Relaxed structures from a DFT study of NH3 adsorbed on hydroxylated MgO(111), with 13.1 bridging OH per nm²

They can include metastable forms and reference structures, such as a clean host or a free molecule. Learned potentials proposed many of the starting structures, and made any amorphous part.

A slab (H27Mg36NO48), relaxed in r2SCAN+rVV10 with the first 36 atoms held:
112
Lattice="10.2758 0 0 -5.1379 8.8991 0 0 0 26" pbc="T T F"
H 0.854 1.482 5
H 5.992 1.482 5
H 3.423 2.966 5
H 8.561 2.966 5
H 0.854 4.449 5
H 5.992 4.449 5
H -1.714 5.932 5
H 3.423 5.932 5
H 0.854 7.415 5
H 5.992 7.415 5
H -1.714 8.898 5
H 3.424 8.898 5
O 0.855 1.48 5.954
O 5.993 1.48 5.954
O 3.424 2.963 5.954
O 8.562 2.963 5.954
O 0.855 4.446 5.954
O 5.993 4.446 5.954
O -1.714 5.929 5.954
O 3.424 5.929 5.954
O 0.855 7.412 5.954
O 5.993 7.412 5.954
O -1.714 8.896 5.954
O 3.424 8.896 5.954
Mg 2.567 1.48 7.016
Mg 7.705 1.48 7.016
Mg -0.002 2.963 7.016
Mg 5.136 2.963 7.016
Mg 2.567 4.446 7.016
Mg 7.705 4.446 7.016
Mg -0.002 5.93 7.016
Mg 5.136 5.93 7.016
Mg -2.57 7.413 7.016
Mg 2.567 7.413 7.016
Mg -0.002 8.896 7.016
Mg 5.136 8.896 7.016
O 4.279 1.479 8.232
O 9.418 1.48 8.234
O 1.71 2.963 8.235
O 6.85 2.966 8.236
O -0.859 4.447 8.236
O 4.28 4.447 8.234
O 1.711 5.929 8.235
O 6.849 5.929 8.236
O -0.858 7.412 8.235
O 4.28 7.412 8.235
O -3.427 8.896 8.234
O 1.71 8.895 8.232
Mg 0.854 1.48 9.448
Mg 5.992 1.479 9.441
Mg -1.712 2.964 9.448
Mg 3.423 2.963 9.446
Mg 5.992 4.449 9.448
Mg -1.715 5.928 9.449
Mg 3.424 5.929 9.448
Mg 0.858 7.411 9.444
Mg 5.993 7.412 9.45
Mg -1.717 8.898 9.444
Mg 3.424 8.895 9.446
Mg 0.854 4.446 9.45
O 7.703 1.476 10.649
O 5.134 2.96 10.65
O 2.566 1.48 10.659
O -0.005 2.964 10.663
O 2.567 4.446 10.66
O -2.566 4.455 10.673
O 0.001 5.929 10.66
O 5.138 5.927 10.663
O -2.572 7.415 10.66
O 2.568 7.412 10.659
O -0.002 8.896 10.655
O 5.136 8.895 10.66
Mg -0.858 7.412 11.849
Mg 4.281 1.477 11.875
Mg 9.415 1.478 11.876
Mg 1.711 2.961 11.88
Mg 6.847 2.96 11.857
Mg -0.856 4.443 11.899
Mg 4.28 4.443 11.877
Mg 1.712 5.928 11.882
Mg 6.845 5.93 11.898
Mg 4.278 7.412 11.88
Mg -3.429 8.896 11.883
Mg 1.708 8.895 11.875
O 0.854 1.478 12.94
O 5.993 1.481 12.938
O 3.425 2.956 12.941
O 8.555 2.952 12.939
O 0.858 4.445 12.944
O 5.988 4.436 12.94
O 3.422 5.928 12.94
O 0.84 7.407 12.939
O 5.989 7.415 12.944
O -1.712 8.88 12.939
O 3.417 8.894 12.94
O -1.716 5.927 12.97
H -1.526 6.268 13.841
H 8.569 0.013 13.894
H 3.443 0.073 13.888
H 0.824 1.497 13.892
H 6.026 1.538 13.89
H 8.409 2.862 13.878
H 3.43 2.977 13.894
H 5.988 4.27 13.88
H 0.844 4.439 13.897
H 3.453 5.915 13.893
H 5.99 7.398 13.897
H 0.91 7.467 13.888
H -2.393 4.707 14.626
N 7.705 4.37 15.573
H -1.671 4.293 16.034
H 7.198 5.1 16.059

A slab (H27Mg36NO48), relaxed in r2SCAN+rVV10 with the first 36 atoms held:
112
Lattice="10.2758 0 0 -5.1379 8.8991 0 0 0 26" pbc="T T F"
H 0.854 1.482 5
H 5.992 1.482 5
H 3.423 2.966 5
H 8.561 2.966 5
H 0.854 4.449 5
H 5.992 4.449 5
H -1.714 5.932 5
H 3.423 5.932 5
H 0.854 7.415 5
H 5.992 7.415 5
H -1.714 8.898 5
H 3.424 8.898 5
O 0.855 1.48 5.954
O 5.993 1.48 5.954
O 3.424 2.963 5.954
O 8.562 2.963 5.954
O 0.855 4.446 5.954
O 5.993 4.446 5.954
O -1.714 5.929 5.954
O 3.424 5.929 5.954
O 0.855 7.412 5.954
O 5.993 7.412 5.954
O -1.714 8.896 5.954
O 3.424 8.896 5.954
Mg 2.567 1.48 7.016
Mg 7.705 1.48 7.016
Mg -0.002 2.963 7.016
Mg 5.136 2.963 7.016
Mg 2.567 4.446 7.016
Mg 7.705 4.446 7.016
Mg -0.002 5.93 7.016
Mg 5.136 5.93 7.016
Mg -2.57 7.413 7.016
Mg 2.567 7.413 7.016
Mg -0.002 8.896 7.016
Mg 5.136 8.896 7.016
O 4.28 1.479 8.236
O 9.418 1.48 8.235
O 1.71 2.963 8.235
O 6.848 2.963 8.235
O -0.858 4.447 8.236
O 4.28 4.446 8.235
O 1.71 5.93 8.236
O 6.848 5.929 8.233
O -0.856 7.413 8.234
O 4.28 7.413 8.233
O -3.428 8.897 8.233
O 1.71 8.896 8.236
Mg 0.855 1.48 9.448
Mg 5.99 1.483 9.447
Mg 3.423 2.962 9.449
Mg 8.561 2.965 9.449
Mg 0.852 4.444 9.447
Mg 5.993 4.447 9.448
Mg -1.716 5.931 9.448
Mg 3.426 5.93 9.445
Mg 0.855 7.413 9.444
Mg 5.993 7.413 9.445
Mg -1.716 8.895 9.448
Mg 3.426 8.896 9.445
O -2.571 7.413 10.647
O 2.568 1.479 10.659
O 7.704 1.481 10.657
O -0.003 2.964 10.661
O 5.135 2.963 10.661
O 2.566 4.446 10.657
O 7.706 4.447 10.659
O -0.002 5.935 10.665
O 5.136 5.93 10.659
O 2.574 7.413 10.659
O -0.002 8.89 10.665
O 5.136 8.896 10.659
Mg 6.843 0.005 11.858
Mg 4.272 1.477 11.892
Mg 9.414 1.479 11.876
Mg 1.705 2.96 11.883
Mg 6.843 2.967 11.883
Mg -0.866 4.45 11.892
Mg 4.276 4.448 11.876
Mg -3.424 5.933 11.872
Mg 1.704 5.921 11.858
Mg -0.85 7.413 11.882
Mg 4.285 7.413 11.885
Mg -3.424 8.893 11.872
O 0.847 1.471 12.939
O 5.99 1.481 12.934
O 3.417 2.97 12.941
O 8.555 2.957 12.941
O 0.852 4.446 12.934
O 5.984 4.455 12.939
O -1.717 5.937 12.942
O 3.404 5.94 12.947
O 5.994 7.413 12.943
O -1.717 8.889 12.942
O 3.404 8.886 12.947
O 0.876 7.413 12.992
H 1.476 7.411 13.737
H 8.66 0.083 13.888
H 5.985 1.424 13.886
H 0.904 1.475 13.891
H 3.429 2.922 13.893
H -1.71 3.004 13.893
H 0.848 4.5 13.886
H 6.043 4.451 13.891
H 3.524 5.843 13.888
H -1.779 6.101 13.882
H -4.21 7.412 13.894
H -1.778 8.727 13.882
H -0.267 7.409 14.694
N -0.799 7.397 15.569
H -0.499 6.581 16.09
H -0.504 8.202 16.109

A slab (H27Mg36NO48), relaxed in r2SCAN+rVV10 with the first 36 atoms held:
112
Lattice="10.2758 0 0 -5.1379 8.8991 0 0 0 26" pbc="T T F"
H 0.854 1.482 5
H 5.992 1.482 5
H 3.423 2.966 5
H 8.561 2.966 5
H 0.854 4.449 5
H 5.992 4.449 5
H -1.714 5.932 5
H 3.423 5.932 5
H 0.854 7.415 5
H 5.992 7.415 5
H -1.714 8.898 5
H 3.424 8.898 5
O 0.855 1.48 5.954
O 5.993 1.48 5.954
O 3.424 2.963 5.954
O 8.562 2.963 5.954
O 0.855 4.446 5.954
O 5.993 4.446 5.954
O -1.714 5.929 5.954
O 3.424 5.929 5.954
O 0.855 7.412 5.954
O 5.993 7.412 5.954
O -1.714 8.896 5.954
O 3.424 8.896 5.954
Mg 2.567 1.48 7.016
Mg 7.705 1.48 7.016
Mg -0.002 2.963 7.016
Mg 5.136 2.963 7.016
Mg 2.567 4.446 7.016
Mg 7.705 4.446 7.016
Mg -0.002 5.93 7.016
Mg 5.136 5.93 7.016
Mg -2.57 7.413 7.016
Mg 2.567 7.413 7.016
Mg -0.002 8.896 7.016
Mg 5.136 8.896 7.016
O 4.279 1.48 8.235
O 9.419 1.478 8.236
O 1.712 2.963 8.234
O 6.848 2.964 8.232
O -0.858 4.447 8.232
O 4.279 4.447 8.235
O 1.711 5.93 8.235
O 6.849 5.93 8.235
O -0.858 7.413 8.235
O 4.28 7.413 8.236
O -3.428 8.896 8.236
O 1.711 8.895 8.234
Mg 0.857 1.479 9.448
Mg 5.992 1.48 9.446
Mg 3.423 2.963 9.448
Mg 8.561 2.964 9.441
Mg 0.855 4.447 9.446
Mg 5.99 4.445 9.444
Mg -1.711 5.931 9.444
Mg 3.424 5.93 9.45
Mg 0.855 7.414 9.448
Mg 5.992 7.414 9.45
Mg 3.423 8.893 9.448
Mg -1.715 8.896 9.45
O 7.703 1.483 10.649
O -0.004 2.967 10.65
O 2.564 1.479 10.663
O 5.135 2.963 10.659
O 2.566 4.447 10.66
O 7.705 4.446 10.655
O -0.001 5.931 10.659
O 5.134 5.927 10.66
O -2.568 7.413 10.66
O 2.57 7.415 10.663
O -0.002 8.897 10.66
O 5.141 8.887 10.673
Mg 6.849 5.93 11.848
Mg 1.713 0 11.899
Mg 6.849 0 11.876
Mg 4.28 1.482 11.88
Mg 9.416 1.483 11.856
Mg 1.708 2.965 11.876
Mg 6.85 2.966 11.875
Mg -0.861 4.447 11.875
Mg 4.278 4.446 11.883
Mg 1.71 5.931 11.88
Mg -0.857 7.414 11.883
Mg 4.276 7.413 11.899
O 8.555 0.007 12.939
O 0.848 1.49 12.94
O 5.994 1.487 12.94
O 3.423 2.965 12.94
O 8.562 2.962 12.938
O 0.848 4.448 12.941
O 5.995 4.462 12.938
O -1.729 5.935 12.938
O 3.42 5.927 12.944
O 0.853 7.414 12.94
O -1.71 8.897 12.944
O 5.992 7.414 12.97
H 6.187 7.078 13.841
H 3.413 0.006 13.897
H 8.558 0.176 13.879
H 6.002 1.466 13.894
H 0.704 1.578 13.88
H 3.394 2.946 13.893
H 8.594 2.903 13.89
H 0.862 4.435 13.894
H 6.012 4.371 13.888
H -1.659 5.875 13.888
H 3.421 5.944 13.897
H 0.886 7.433 13.893
H 5.292 8.621 14.633
N 10.22 0.048 15.578
H 4.576 8.202 16.043
H 0.828 0.138 16.065

A slab (H27Mg36NO48), relaxed in r2SCAN+rVV10 with the first 36 atoms held:
112
Lattice="10.2758 0 0 -5.1379 8.8991 0 0 0 26" pbc="T T F"
H 0.854 1.482 5
H 5.992 1.482 5
H 3.423 2.966 5
H 8.561 2.966 5
H 0.854 4.449 5
H 5.992 4.449 5
H -1.714 5.932 5
H 3.423 5.932 5
H 0.854 7.415 5
H 5.992 7.415 5
H -1.714 8.898 5
H 3.424 8.898 5
O 0.855 1.48 5.954
O 5.993 1.48 5.954
O 3.424 2.963 5.954
O 8.562 2.963 5.954
O 0.855 4.446 5.954
O 5.993 4.446 5.954
O -1.714 5.929 5.954
O 3.424 5.929 5.954
O 0.855 7.412 5.954
O 5.993 7.412 5.954
O -1.714 8.896 5.954
O 3.424 8.896 5.954
Mg 2.567 1.48 7.016
Mg 7.705 1.48 7.016
Mg -0.002 2.963 7.016
Mg 5.136 2.963 7.016
Mg 2.567 4.446 7.016
Mg 7.705 4.446 7.016
Mg -0.002 5.93 7.016
Mg 5.136 5.93 7.016
Mg -2.57 7.413 7.016
Mg 2.567 7.413 7.016
Mg -0.002 8.896 7.016
Mg 5.136 8.896 7.016
O 4.279 1.479 8.233
O 9.418 1.48 8.236
O 1.71 2.962 8.234
O 6.85 2.963 8.233
O -0.859 4.447 8.237
O 4.279 4.447 8.232
O 1.71 5.931 8.234
O 6.85 5.93 8.234
O -0.858 7.413 8.236
O 4.279 7.414 8.234
O -3.427 8.897 8.237
O 1.711 8.896 8.236
Mg 5.993 1.479 9.447
Mg 3.422 2.96 9.441
Mg 8.561 2.962 9.45
Mg 0.853 4.446 9.448
Mg 5.996 4.447 9.44
Mg 3.422 5.933 9.441
Mg 0.854 7.412 9.45
Mg 5.993 7.413 9.448
Mg -1.714 8.896 9.45
Mg 3.424 8.896 9.449
Mg 0.854 1.481 9.45
Mg -1.715 5.931 9.45
O 5.138 2.959 10.645
O 2.564 4.447 10.65
O 5.138 5.933 10.648
O 2.569 1.484 10.664
O 7.705 1.479 10.662
O -0.002 2.964 10.663
O 7.7 4.447 10.664
O -0.003 5.929 10.663
O -2.571 7.413 10.663
O 2.569 7.409 10.663
O -0.001 8.896 10.663
O 5.137 8.897 10.663
Mg 4.281 4.445 11.83
Mg 4.279 1.485 11.881
Mg 9.418 1.481 11.885
Mg 1.717 2.966 11.886
Mg 6.844 2.967 11.882
Mg -0.859 4.446 11.878
Mg 1.715 5.928 11.883
Mg 6.843 5.925 11.886
Mg -0.859 7.412 11.885
Mg 4.279 7.409 11.881
Mg -3.427 8.896 11.878
Mg 1.711 8.896 11.879
O 0.856 1.48 12.941
O 5.992 1.481 12.942
O 3.432 2.973 12.941
O 8.561 2.964 12.941
O 0.854 4.447 12.943
O 5.98 4.444 12.942
O -1.715 5.928 12.942
O 3.431 5.919 12.937
O 0.856 7.413 12.941
O 5.991 7.413 12.942
O -1.715 8.897 12.941
O 3.423 8.895 12.941
H 3.424 0.037 13.893
H 0.889 1.5 13.894
H 5.99 1.492 13.895
H 8.522 2.985 13.893
H 3.583 3.153 13.867
H 0.852 4.444 13.896
H 5.744 4.415 13.868
H 3.542 5.762 13.872
H -1.754 5.907 13.894
H 0.878 7.397 13.894
H 5.994 7.408 13.896
H 3.427 8.868 13.894
N 4.406 4.298 15.914
H 3.443 4.374 16.221
H 4.784 3.462 16.345
H 4.903 5.084 16.315
